Relaxed structures from a DFT study of an adlayer of SiH on Si-terminated NbSi2(10-12)

They can include metastable forms and reference structures, such as a clean host or a free molecule. Learned potentials proposed many of the starting structures, and made any amorphous part.

A slab (H12Nb27Si72), relaxed in rev-vdW-DF2 with the first 45 atoms held:
111
Lattice="14.3393 0 0 -4.658 10.7008 0 0 0 25" pbc="T T F"
Si 10.837 1.617 6
Si 6.56 2.243 6.037
Si -0.275 5.184 6
Si 9.787 5.81 6.037
Si 2.952 8.751 6
Si -1.325 9.377 6.037
Si 13.782 0.504 6.487
Si 2.67 4.071 6.487
Si 5.897 7.638 6.487
Nb 8.364 0.541 6.881
Si 4.105 1.081 6.863
Nb 11.592 4.108 6.881
Si 7.332 4.648 6.863
Nb 0.479 7.674 6.881
Si 10.559 8.215 6.863
Nb 0.284 2.986 7.313
Nb 3.511 6.553 7.313
Nb 6.738 10.12 7.313
Nb 1.702 0.082 7.744
Nb 4.929 3.648 7.744
Nb 8.156 7.215 7.744
Si 9.119 3.031 7.763
Si -1.993 6.598 7.763
Si 1.234 10.165 7.763
Si 12.238 1.901 8.138
Si 1.126 5.468 8.138
Si 4.353 9.035 8.138
Si 6.803 2.023 8.588
Si 2.526 2.649 8.626
Si 10.03 5.59 8.588
Si 5.753 6.216 8.626
Si -1.082 9.157 8.588
Si 8.981 9.783 8.626
Si 9.748 0.911 9.076
Si -1.364 4.478 9.076
Si 1.863 8.045 9.076
Nb 4.331 0.947 9.47
Si 0.071 1.487 9.451
Nb 7.558 4.514 9.47
Si 3.298 5.054 9.451
Nb 10.785 8.081 9.47
Si 6.525 8.621 9.451
Nb 10.589 3.393 9.901
Nb -0.523 6.96 9.901
Nb 2.704 10.526 9.901
Si 5.088 3.421 10.294
Si 8.307 7.013 10.31
Nb 4.116 7.624 10.344
Si -2.787 10.566 10.345
Nb 11.992 0.475 10.371
Nb 0.887 4.057 10.386
Si 8.217 2.287 10.686
Si 11.472 5.839 10.685
Si 0.365 9.415 10.703
Si 6.011 6.013 11.138
Si 2.799 2.418 11.159
Si 12.817 2.978 11.24
Si 1.716 6.657 11.222
Si 9.246 9.603 11.189
Si 4.923 10.201 11.169
Si 5.727 1.288 11.637
Si 8.941 4.891 11.603
Si -2.157 8.407 11.615
Nb 3.573 4.956 12.022
Nb 6.756 8.502 12.017
Nb 0.42 1.388 12.113
Si 10.361 1.999 12.161
Si -0.69 5.531 12.211
Si 2.495 9.133 12.249
Nb 6.511 3.781 12.387
Nb 9.744 7.322 12.419
Nb 3.353 0.147 12.513
Nb 7.964 1.014 12.89
Nb 11.152 4.529 12.908
Nb 0.044 8.056 12.873
Si 4.32 7.444 12.981
Si 11.73 0.181 13.116
Si 1.173 3.936 13.065
Si 4.212 2.684 13.31
Si 7.335 6.194 13.336
Si -3.719 9.708 13.405
Si -1.065 3.134 13.676
Si 8.791 3.418 13.7
Si 1.966 6.252 13.676
Si -2.29 6.923 13.66
Si 4.936 9.663 13.684
Si 1.051 10.551 13.933
Si 2.166 1.879 14.123
Si 5.211 5.376 14.081
Si 8.377 8.745 14.099
Si 13.652 0.601 14.372
Si 6.227 2.187 14.528
Si 9.353 5.616 14.566
Si -1.686 9.091 14.6
Si 11.367 3.074 15.121
Si 0.995 7.498 15.34
Si 9.315 1.78 15.522
H 4.835 5.295 15.534
H 7.98 8.562 15.541
H 1.883 1.85 15.602
H 13.738 0.713 15.856
Si 1.919 9.579 15.925
Si 4.262 10.149 15.859
H 6.269 2.486 16
H 9.512 5.868 16.037
H -1.569 9.332 16.078
H 0.318 6.628 16.364
H 11.829 3.585 16.461
H 8.717 2.51 16.702
H 5.033 9.559 17.018
H 1.32 10.05 17.224

A slab (H15Nb27Si75), relaxed in rev-vdW-DF2 with the first 45 atoms held:
117
Lattice="14.3393 0 0 -4.658 10.7008 0 0 0 25" pbc="T T F"
Si 10.837 1.617 6
Si 6.56 2.243 6.037
Si -0.275 5.184 6
Si 9.787 5.81 6.037
Si 2.952 8.751 6
Si -1.325 9.377 6.037
Si 13.782 0.504 6.487
Si 2.67 4.071 6.487
Si 5.897 7.638 6.487
Nb 8.364 0.541 6.881
Si 4.105 1.081 6.863
Nb 11.592 4.108 6.881
Si 7.332 4.648 6.863
Nb 0.479 7.674 6.881
Si 10.559 8.215 6.863
Nb 0.284 2.986 7.313
Nb 3.511 6.553 7.313
Nb 6.738 10.12 7.313
Nb 1.702 0.082 7.744
Nb 4.929 3.648 7.744
Nb 8.156 7.215 7.744
Si 9.119 3.031 7.763
Si -1.993 6.598 7.763
Si 1.234 10.165 7.763
Si 12.238 1.901 8.138
Si 1.126 5.468 8.138
Si 4.353 9.035 8.138
Si 6.803 2.023 8.588
Si 2.526 2.649 8.626
Si 10.03 5.59 8.588
Si 5.753 6.216 8.626
Si -1.082 9.157 8.588
Si 8.981 9.783 8.626
Si 9.748 0.911 9.076
Si -1.364 4.478 9.076
Si 1.863 8.045 9.076
Nb 4.331 0.947 9.47
Si 0.071 1.487 9.451
Nb 7.558 4.514 9.47
Si 3.298 5.054 9.451
Nb 10.785 8.081 9.47
Si 6.525 8.621 9.451
Nb 10.589 3.393 9.901
Nb -0.523 6.96 9.901
Nb 2.704 10.526 9.901
Si 5.098 3.43 10.338
Si 8.328 7.016 10.305
Si -2.791 10.562 10.339
Nb 11.996 0.474 10.374
Nb 0.88 4.05 10.381
Nb 4.114 7.621 10.355
Si 8.205 2.281 10.698
Si 11.461 5.832 10.677
Si 0.359 9.408 10.703
Si 6.001 5.986 11.126
Si 2.8 2.445 11.167
Si 12.819 2.982 11.238
Si 1.696 6.574 11.152
Si 9.26 9.597 11.169
Si 4.924 10.196 11.155
Si 5.772 1.293 11.599
Si 8.944 4.874 11.603
Si -2.159 8.411 11.663
Nb 6.753 8.515 12.013
Nb 0.382 1.363 12.098
Si 10.373 1.907 12.061
Nb 3.589 4.949 12.097
Si -0.751 5.55 12.144
Si 2.461 9.147 12.211
Nb 9.793 7.347 12.421
Nb 3.365 0.204 12.462
Nb 6.549 3.792 12.541
Nb 11.126 4.414 12.849
Nb 7.978 0.969 12.903
Nb 0.023 8.099 12.931
Si 0.878 3.88 13.033
Si 4.423 7.548 12.975
Si 11.743 0.142 13.123
Si 7.476 6.345 13.182
Si 4.241 2.564 13.342
Si -3.701 9.706 13.447
Si 2.217 6.845 13.528
Si 8.948 3.268 13.613
Si -2.277 6.679 13.658
Si -1.195 2.997 13.766
Si 4.995 9.794 13.761
Si 1.093 10.417 13.946
Si 2.017 1.733 14.099
Si 5.172 5.536 14.075
Si 8.375 8.739 14.09
Si 13.634 0.56 14.388
Si 2.727 4.081 14.415
Si 6.204 2.01 14.575
Si 9.738 5.818 14.551
Si -1.678 9.836 14.834
Si 7.503 4.724 14.887
Si 11.216 2.976 15.118
H 1.637 1.521 15.54
Si 9.204 1.566 15.463
H 4.824 5.58 15.54
Si -1.261 7.654 15.462
H 7.995 8.51 15.531
Si 1.161 7.344 15.574
H 13.69 0.654 15.874
H 2.608 4.394 15.865
H 9.948 6.165 15.998
Si 1.997 9.511 16.001
Si 4.364 9.96 15.998
H 6.189 2.256 16.057
H -1.342 10.628 16.074
H 7.081 4.823 16.317
H 11.53 3.605 16.451
H 1.204 6.15 16.486
H 8.6 2.406 16.57
H -1.679 7.308 16.861
H 5.068 9.36 17.196
H 1.399 10.033 17.281

A slab (H15Nb27Si75), relaxed in rev-vdW-DF2 with the first 45 atoms held:
117
Lattice="14.3393 0 0 -4.658 10.7008 0 0 0 25" pbc="T T F"
Si 10.837 1.617 6
Si 6.56 2.243 6.037
Si -0.275 5.184 6
Si 9.787 5.81 6.037
Si 2.952 8.751 6
Si -1.325 9.377 6.037
Si 13.782 0.504 6.487
Si 2.67 4.071 6.487
Si 5.897 7.638 6.487
Nb 8.364 0.541 6.881
Si 4.105 1.081 6.863
Nb 11.592 4.108 6.881
Si 7.332 4.648 6.863
Nb 0.479 7.674 6.881
Si 10.559 8.215 6.863
Nb 0.284 2.986 7.313
Nb 3.511 6.553 7.313
Nb 6.738 10.12 7.313
Nb 1.702 0.082 7.744
Nb 4.929 3.648 7.744
Nb 8.156 7.215 7.744
Si 9.119 3.031 7.763
Si -1.993 6.598 7.763
Si 1.234 10.165 7.763
Si 12.238 1.901 8.138
Si 1.126 5.468 8.138
Si 4.353 9.035 8.138
Si 6.803 2.023 8.588
Si 2.526 2.649 8.626
Si 10.03 5.59 8.588
Si 5.753 6.216 8.626
Si -1.082 9.157 8.588
Si 8.981 9.783 8.626
Si 9.748 0.911 9.076
Si -1.364 4.478 9.076
Si 1.863 8.045 9.076
Nb 4.331 0.947 9.47
Si 0.071 1.487 9.451
Nb 7.558 4.514 9.47
Si 3.298 5.054 9.451
Nb 10.785 8.081 9.47
Si 6.525 8.621 9.451
Nb 10.589 3.393 9.901
Nb -0.523 6.96 9.901
Nb 2.704 10.526 9.901
Si 5.084 3.431 10.338
Nb 0.899 4.062 10.321
Si 8.314 6.997 10.335
Nb 4.116 7.633 10.305
Si -2.78 10.563 10.33
Nb 11.999 0.487 10.414
Si 8.227 2.273 10.701
Si 11.453 5.847 10.687
Si 0.338 9.405 10.71
Si 9.25 9.557 11.131
Si 2.787 2.427 11.168
Si 12.821 3.052 11.172
Si 6.012 6.022 11.214
Si 1.725 6.605 11.171
Si 4.954 10.235 11.215
Si 5.723 1.275 11.591
Si 8.966 4.832 11.619
Si -2.185 8.445 11.738
Nb 0.315 1.377 11.986
Si 10.354 1.964 12.138
Nb 6.752 8.537 12.075
Nb 3.585 4.952 12.166
Si -0.729 5.503 12.168
Si 2.515 9.04 12.214
Nb 3.289 0.197 12.516
Nb 6.55 3.743 12.465
Nb 9.752 7.316 12.453
Nb 0.117 7.995 12.847
Nb 7.915 0.886 12.851
Si 0.99 3.916 12.913
Nb 11.185 4.449 12.86
Si 4.382 7.425 12.854
Si 12.374 0.371 13.139
Si 4.24 2.509 13.329
Si 7.465 6.259 13.419
Si -3.827 9.809 13.362
Si -1.047 2.896 13.612
Si -2.24 6.776 13.615
Si 2.217 6.759 13.796
Si 4.845 9.662 13.801
Si 0.934 10.46 13.808
Si 8.788 3.37 13.863
Si 1.801 1.738 14.068
Si 8.428 8.848 14.1
Si 5.23 5.014 14.311
Si 6.289 2.074 14.541
Si 2.736 4.021 14.475
Si 9.594 5.614 14.564
Si -2.135 10.001 15.021
Si 9.141 1.264 15.109
Si 11.493 1.276 15.228
Si 11.875 3.606 15.255
H 1.12 1.675 15.41
Si 6.283 6.785 15.433
Si -1.234 7.901 15.4
H 4.73 4.195 15.518
H 8.253 8.84 15.592
Si 0.92 8.996 15.665
H 2.344 4.358 15.875
Si 4.847 8.565 15.915
H 6.401 2.302 16.021
H 9.71 5.849 16.043
Si 2.733 7.533 15.999
H 2.339 0.008 16.334
H 12.025 0.51 16.409
H -1.742 4.181 16.442
H 8.589 1.004 16.488
H 6.878 6.139 16.66
H -1.443 7.139 16.675
H 0.45 9.723 16.905
H 5.265 9.317 17.148
H 2.49 6.637 17.186

A slab (H15Nb27Si75), relaxed in rev-vdW-DF2 with the first 45 atoms held:
117
Lattice="14.3393 0 0 -4.658 10.7008 0 0 0 25" pbc="T T F"
Si 10.837 1.617 6
Si 6.56 2.243 6.037
Si -0.275 5.184 6
Si 9.787 5.81 6.037
Si 2.952 8.751 6
Si -1.325 9.377 6.037
Si 13.782 0.504 6.487
Si 2.67 4.071 6.487
Si 5.897 7.638 6.487
Nb 8.364 0.541 6.881
Si 4.105 1.081 6.863
Nb 11.592 4.108 6.881
Si 7.332 4.648 6.863
Nb 0.479 7.674 6.881
Si 10.559 8.215 6.863
Nb 0.284 2.986 7.313
Nb 3.511 6.553 7.313
Nb 6.738 10.12 7.313
Nb 1.702 0.082 7.744
Nb 4.929 3.648 7.744
Nb 8.156 7.215 7.744
Si 9.119 3.031 7.763
Si -1.993 6.598 7.763
Si 1.234 10.165 7.763
Si 12.238 1.901 8.138
Si 1.126 5.468 8.138
Si 4.353 9.035 8.138
Si 6.803 2.023 8.588
Si 2.526 2.649 8.626
Si 10.03 5.59 8.588
Si 5.753 6.216 8.626
Si -1.082 9.157 8.588
Si 8.981 9.783 8.626
Si 9.748 0.911 9.076
Si -1.364 4.478 9.076
Si 1.863 8.045 9.076
Nb 4.331 0.947 9.47
Si 0.071 1.487 9.451
Nb 7.558 4.514 9.47
Si 3.298 5.054 9.451
Nb 10.785 8.081 9.47
Si 6.525 8.621 9.451
Nb 10.589 3.393 9.901
Nb -0.523 6.96 9.901
Nb 2.704 10.526 9.901
Si 5.075 3.43 10.303
Si 8.313 7.017 10.331
Nb 4.107 7.625 10.337
Si -2.792 10.555 10.337
Nb 11.988 0.476 10.364
Nb 0.88 4.053 10.372
Si 8.221 2.277 10.671
Si 11.477 5.83 10.667
Si 0.358 9.406 10.704
Si 2.79 2.444 11.159
Si 12.821 2.983 11.231
Si 6.017 6.022 11.156
Si 1.697 6.585 11.161
Si 9.255 9.575 11.187
Si 4.938 10.167 11.158
Si 8.992 4.877 11.54
Si 5.756 1.285 11.59
Si -2.159 8.392 11.676
Nb 0.372 1.349 12.106
Si 10.355 1.963 12.119
Nb 3.591 4.963 12.105
Nb 6.778 8.479 12.15
Si -0.755 5.561 12.165
Si 2.455 9.196 12.255
Nb 6.538 3.776 12.376
Nb 3.361 0.203 12.46
Nb 9.785 7.306 12.459
Nb 11.151 4.437 12.829
Nb 7.963 1.062 12.91
Si 4.222 7.52 12.927
Nb 0.031 8.102 12.936
Si 11.903 0.236 13.024
Si 0.878 3.87 13.012
Si 4.25 2.574 13.305
Si 7.532 6.059 13.331
Si -3.643 9.698 13.427
Si 8.811 3.464 13.632
Si 2.128 6.709 13.593
Si -2.296 6.674 13.701
Si 5.112 10.079 13.727
Si -1.19 2.998 13.752
Si 1.072 10.527 13.928
Si 2.025 1.747 14.092
Si 5.314 5.169 14.153
Si 8.508 8.771 14.158
Si 13.724 0.52 14.422
Si 2.718 4.09 14.416
Si 5.989 7.467 14.471
Si 6.218 2.181 14.56
Si 9.559 5.603 14.575
Si -1.632 9.853 14.833
Si 11.292 3.076 15.145
H 1.686 1.536 15.544
Si 9.225 1.778 15.481
Si -1.248 7.668 15.47
H 5.077 4.793 15.597
Si 1.195 7.393 15.62
H 8.316 8.5 15.63
H 13.742 0.721 15.897
H 2.575 4.4 15.867
H 5.889 7.83 15.913
Si 4.333 10.165 15.937
H 6.238 2.464 16.033
H 9.667 5.842 16.049
Si 1.984 9.606 15.958
H -1.287 10.647 16.069
H 11.687 3.688 16.464
H 8.621 2.578 16.612
H 1.213 6.278 16.63
H -1.648 7.377 16.887
H 5.024 9.607 17.165
H 1.412 10.114 17.257

A slab (H18Nb27Si78), relaxed in rev-vdW-DF2 with the first 45 atoms held:
123
Lattice="14.3393 0 0 -4.658 10.7008 0 0 0 25" pbc="T T F"
Si 10.837 1.617 6
Si 6.56 2.243 6.037
Si -0.275 5.184 6
Si 9.787 5.81 6.037
Si 2.952 8.751 6
Si -1.325 9.377 6.037
Si 13.782 0.504 6.487
Si 2.67 4.071 6.487
Si 5.897 7.638 6.487
Nb 8.364 0.541 6.881
Si 4.105 1.081 6.863
Nb 11.592 4.108 6.881
Si 7.332 4.648 6.863
Nb 0.479 7.674 6.881
Si 10.559 8.215 6.863
Nb 0.284 2.986 7.313
Nb 3.511 6.553 7.313
Nb 6.738 10.12 7.313
Nb 1.702 0.082 7.744
Nb 4.929 3.648 7.744
Nb 8.156 7.215 7.744
Si 9.119 3.031 7.763
Si -1.993 6.598 7.763
Si 1.234 10.165 7.763
Si 12.238 1.901 8.138
Si 1.126 5.468 8.138
Si 4.353 9.035 8.138
Si 6.803 2.023 8.588
Si 2.526 2.649 8.626
Si 10.03 5.59 8.588
Si 5.753 6.216 8.626
Si -1.082 9.157 8.588
Si 8.981 9.783 8.626
Si 9.748 0.911 9.076
Si -1.364 4.478 9.076
Si 1.863 8.045 9.076
Nb 4.331 0.947 9.47
Si 0.071 1.487 9.451
Nb 7.558 4.514 9.47
Si 3.298 5.054 9.451
Nb 10.785 8.081 9.47
Si 6.525 8.621 9.451
Nb 10.589 3.393 9.901
Nb -0.523 6.96 9.901
Nb 2.704 10.526 9.901
Nb 0.896 4.058 10.334
Si 8.315 7.019 10.331
Nb 4.118 7.624 10.299
Si -2.8 10.563 10.335
Nb 11.985 0.461 10.403
Si 5.116 3.447 10.358
Si 8.206 2.278 10.704
Si 11.452 5.839 10.681
Si 0.335 9.413 10.701
Si 2.806 2.452 11.146
Si 4.919 10.166 11.142
Si 12.835 2.988 11.185
Si 6.023 6.008 11.202
Si 1.73 6.591 11.154
Si 9.26 9.594 11.168
Si 5.723 1.275 11.591
Si 8.957 4.861 11.631
Si -2.141 8.449 11.669
Si 10.367 1.896 12.042
Nb 6.743 8.522 12.035
Nb 0.397 1.38 12.091
Si -0.733 5.483 12.104
Si 2.494 8.994 12.143
Nb 3.619 4.982 12.197
Nb 3.338 0.241 12.469
Nb 9.759 7.343 12.458
Nb 6.611 3.792 12.619
Si 4.364 7.488 12.846
Nb 0.099 7.958 12.833
Nb 7.898 0.843 12.853
Si 1.018 3.983 12.91
Nb 11.157 4.43 12.878
Si 11.69 0.148 13.238
Si 4.284 2.616 13.235
Si 7.497 6.355 13.398
Si -2.204 6.758 13.527
Si -3.565 9.619 13.495
Si -1.007 3.096 13.631
Si 9.023 3.08 13.659
Si 2.221 6.806 13.791
Si 4.812 9.724 13.81
Si 0.918 10.345 13.832
Si 1.947 1.795 14.098
Si 8.465 8.835 14.098
Si 13.77 0.533 14.327
Si 5.127 5.116 14.413
Si 6.205 1.975 14.513
Si 2.731 4.035 14.496
Si 9.727 5.812 14.633
Si 7.756 4.407 14.999
Si 3.597 0.265 15.166
Si 8.857 1.236 15.211
Si 11.789 3.481 15.278
Si 11.168 1.233 15.439
Si 6.232 6.941 15.415
H 1.522 1.52 15.533
Si -1.095 7.555 15.456
H 4.713 4.221 15.595
H 8.14 8.635 15.56
Si -2.614 9.325 15.708
H 13.847 0.709 15.803
Si 0.852 8.927 15.784
H 2.333 4.416 15.884
Si 4.807 8.691 15.927
H 6.225 2.2 15.992
H 10.033 6.395 15.991
Si 2.754 7.557 15.992
H 3.948 1.342 16.149
H 7.299 4.273 16.413
H -1.015 6.398 16.41
H 12.416 4.098 16.499
H 11.661 0.434 16.61
H 8.235 1.168 16.583
H 6.87 6.495 16.706
H -3.472 9.361 16.945
H 0.488 9.574 17.11
H 2.607 6.679 17.208
H 5.208 9.413 17.183

A slab (H18Nb27Si78), relaxed in rev-vdW-DF2 with the first 45 atoms held:
123
Lattice="14.3393 0 0 -4.658 10.7008 0 0 0 25" pbc="T T F"
Si 10.837 1.617 6
Si 6.56 2.243 6.037
Si -0.275 5.184 6
Si 9.787 5.81 6.037
Si 2.952 8.751 6
Si -1.325 9.377 6.037
Si 13.782 0.504 6.487
Si 2.67 4.071 6.487
Si 5.897 7.638 6.487
Nb 8.364 0.541 6.881
Si 4.105 1.081 6.863
Nb 11.592 4.108 6.881
Si 7.332 4.648 6.863
Nb 0.479 7.674 6.881
Si 10.559 8.215 6.863
Nb 0.284 2.986 7.313
Nb 3.511 6.553 7.313
Nb 6.738 10.12 7.313
Nb 1.702 0.082 7.744
Nb 4.929 3.648 7.744
Nb 8.156 7.215 7.744
Si 9.119 3.031 7.763
Si -1.993 6.598 7.763
Si 1.234 10.165 7.763
Si 12.238 1.901 8.138
Si 1.126 5.468 8.138
Si 4.353 9.035 8.138
Si 6.803 2.023 8.588
Si 2.526 2.649 8.626
Si 10.03 5.59 8.588
Si 5.753 6.216 8.626
Si -1.082 9.157 8.588
Si 8.981 9.783 8.626
Si 9.748 0.911 9.076
Si -1.364 4.478 9.076
Si 1.863 8.045 9.076
Nb 4.331 0.947 9.47
Si 0.071 1.487 9.451
Nb 7.558 4.514 9.47
Si 3.298 5.054 9.451
Nb 10.785 8.081 9.47
Si 6.525 8.621 9.451
Nb 10.589 3.393 9.901
Nb -0.523 6.96 9.901
Nb 2.704 10.526 9.901
Nb 0.896 4.058 10.334
Si 8.315 7.018 10.331
Nb 4.119 7.624 10.299
Si -2.8 10.564 10.335
Nb 11.985 0.461 10.403
Si 5.116 3.447 10.358
Si 8.207 2.278 10.704
Si 11.452 5.838 10.681
Si 0.334 9.413 10.701
Si 2.806 2.453 11.146
Si 4.919 10.166 11.142
Si 12.835 2.988 11.186
Si 6.023 6.009 11.203
Si 1.73 6.591 11.154
Si 9.26 9.594 11.169
Si 5.723 1.275 11.591
Si 8.958 4.86 11.63
Si -2.141 8.449 11.669
Si 10.367 1.896 12.042
Nb 6.742 8.522 12.035
Nb 0.397 1.38 12.091
Si -0.732 5.482 12.104
Si 2.494 8.993 12.141
Nb 3.62 4.982 12.197
Nb 3.337 0.241 12.471
Nb 9.759 7.343 12.458
Nb 6.612 3.791 12.619
Si 4.363 7.489 12.846
Nb 0.099 7.958 12.834
Nb 7.898 0.843 12.853
Si 1.019 3.981 12.911
Nb 11.158 4.431 12.88
Si 11.692 0.15 13.237
Si 4.284 2.617 13.235
Si 7.495 6.355 13.396
Si -2.203 6.759 13.526
Si -3.567 9.618 13.495
Si -1.007 3.093 13.631
Si 9.024 3.079 13.661
Si 2.221 6.805 13.791
Si 4.814 9.728 13.808
Si 0.917 10.345 13.833
Si 1.946 1.796 14.099
Si 8.465 8.833 14.099
Si 13.771 0.531 14.328
Si 5.129 5.116 14.411
Si 6.205 1.975 14.513
Si 2.732 4.038 14.495
Si 9.724 5.812 14.635
Si 7.756 4.407 15.001
Si 3.595 0.265 15.168
Si 8.858 1.235 15.212
Si 11.793 3.482 15.281
Si 11.169 1.234 15.44
Si 6.226 6.945 15.409
H 1.519 1.53 15.535
Si -1.095 7.554 15.456
H 4.713 4.224 15.594
H 8.148 8.631 15.563
Si -2.615 9.323 15.707
H 13.846 0.708 15.804
Si 0.849 8.927 15.784
H 2.336 4.419 15.884
Si 4.805 8.695 15.926
H 6.227 2.198 15.993
H 10.035 6.397 15.991
Si 2.753 7.558 15.992
H 3.946 1.344 16.149
H 7.301 4.268 16.416
H -1.018 6.395 16.408
H 12.431 4.094 16.499
H 11.66 0.433 16.611
H 8.24 1.166 16.585
H 6.865 6.494 16.698
H -3.474 9.365 16.944
H 0.485 9.572 17.11
H 2.606 6.677 17.206
H 5.207 9.422 17.18

A slab (H18Nb27Si78), relaxed in rev-vdW-DF2 with the first 45 atoms held:
123
Lattice="14.3393 0 0 -4.658 10.7008 0 0 0 25" pbc="T T F"
Si 10.837 1.617 6
Si 6.56 2.243 6.037
Si -0.275 5.184 6
Si 9.787 5.81 6.037
Si 2.952 8.751 6
Si -1.325 9.377 6.037
Si 13.782 0.504 6.487
Si 2.67 4.071 6.487
Si 5.897 7.638 6.487
Nb 8.364 0.541 6.881
Si 4.105 1.081 6.863
Nb 11.592 4.108 6.881
Si 7.332 4.648 6.863
Nb 0.479 7.674 6.881
Si 10.559 8.215 6.863
Nb 0.284 2.986 7.313
Nb 3.511 6.553 7.313
Nb 6.738 10.12 7.313
Nb 1.702 0.082 7.744
Nb 4.929 3.648 7.744
Nb 8.156 7.215 7.744
Si 9.119 3.031 7.763
Si -1.993 6.598 7.763
Si 1.234 10.165 7.763
Si 12.238 1.901 8.138
Si 1.126 5.468 8.138
Si 4.353 9.035 8.138
Si 6.803 2.023 8.588
Si 2.526 2.649 8.626
Si 10.03 5.59 8.588
Si 5.753 6.216 8.626
Si -1.082 9.157 8.588
Si 8.981 9.783 8.626
Si 9.748 0.911 9.076
Si -1.364 4.478 9.076
Si 1.863 8.045 9.076
Nb 4.331 0.947 9.47
Si 0.071 1.487 9.451
Nb 7.558 4.514 9.47
Si 3.298 5.054 9.451
Nb 10.785 8.081 9.47
Si 6.525 8.621 9.451
Nb 10.589 3.393 9.901
Nb -0.523 6.96 9.901
Nb 2.704 10.526 9.901
Si 5.105 3.44 10.316
Si 8.305 7.022 10.309
Nb 4.111 7.628 10.296
Si -2.791 10.566 10.323
Nb 11.978 0.473 10.399
Nb 0.892 4.057 10.353
Si 8.212 2.272 10.729
Si 11.459 5.842 10.689
Si 0.341 9.413 10.706
Si 2.81 2.462 11.141
Si 12.825 2.958 11.169
Si 6.02 6.033 11.193
Si 1.718 6.6 11.174
Si 9.248 9.621 11.15
Si 4.915 10.183 11.166
Si 5.762 1.276 11.596
Si 8.991 4.884 11.591
Si -2.139 8.454 11.693
Nb 0.43 1.381 12.04
Nb 6.747 8.507 12.033
Nb 3.622 4.995 12.128
Si -0.727 5.517 12.133
Si 10.29 1.996 12.213
Si 2.516 9.01 12.164
Nb 6.571 3.791 12.441
Nb 9.775 7.395 12.399
Nb 3.347 0.249 12.458
Nb 7.908 0.863 12.936
Nb 11.159 4.43 12.903
Si 4.386 7.449 12.853
Nb 0.108 7.986 12.859
Si 0.913 3.912 12.984
Si 11.596 0.136 13.248
Si 4.287 2.645 13.201
Si 7.527 6.246 13.383
Si -3.604 9.697 13.462
Si -1.183 2.958 13.591
Si -2.235 6.754 13.566
Si 2.224 6.759 13.776
Si 0.934 10.413 13.813
Si 8.772 3.577 13.863
Si 4.813 9.67 13.858
Si 1.95 1.825 14.07
Si 8.424 8.818 14.054
Si 13.678 0.609 14.314
Si 5.254 5.074 14.28
Si 2.744 4.11 14.434
Si 6.301 2.174 14.517
Si 9.767 5.914 14.507
Si 3.659 0.346 15.153
Si 11.303 3.422 15.426
Si 6.368 6.791 15.406
Si -1.134 7.608 15.45
Si 8.595 1.037 15.539
Si 10.95 1.064 15.485
H 1.447 1.681 15.492
H 4.73 4.261 15.476
H 8.211 8.663 15.543
Si 0.901 8.911 15.704
Si -2.595 9.427 15.664
H 13.811 0.711 15.794
H 2.413 4.374 15.864
Si 4.905 8.531 15.945
H 6.209 2.437 15.991
H 9.847 6.229 15.973
Si 2.784 7.501 15.971
H 3.961 1.444 16.129
Si 9.033 3.248 16.217
H 12.346 3.824 16.442
H 7.951 0.093 16.531
H -1.059 6.497 16.456
H 6.957 6.139 16.632
H 11.613 0.392 16.662
H -3.45 9.5 16.902
H 0.497 9.523 17.033
H 8.241 4.105 17.172
H 2.549 6.624 17.174
H 5.31 9.201 17.227
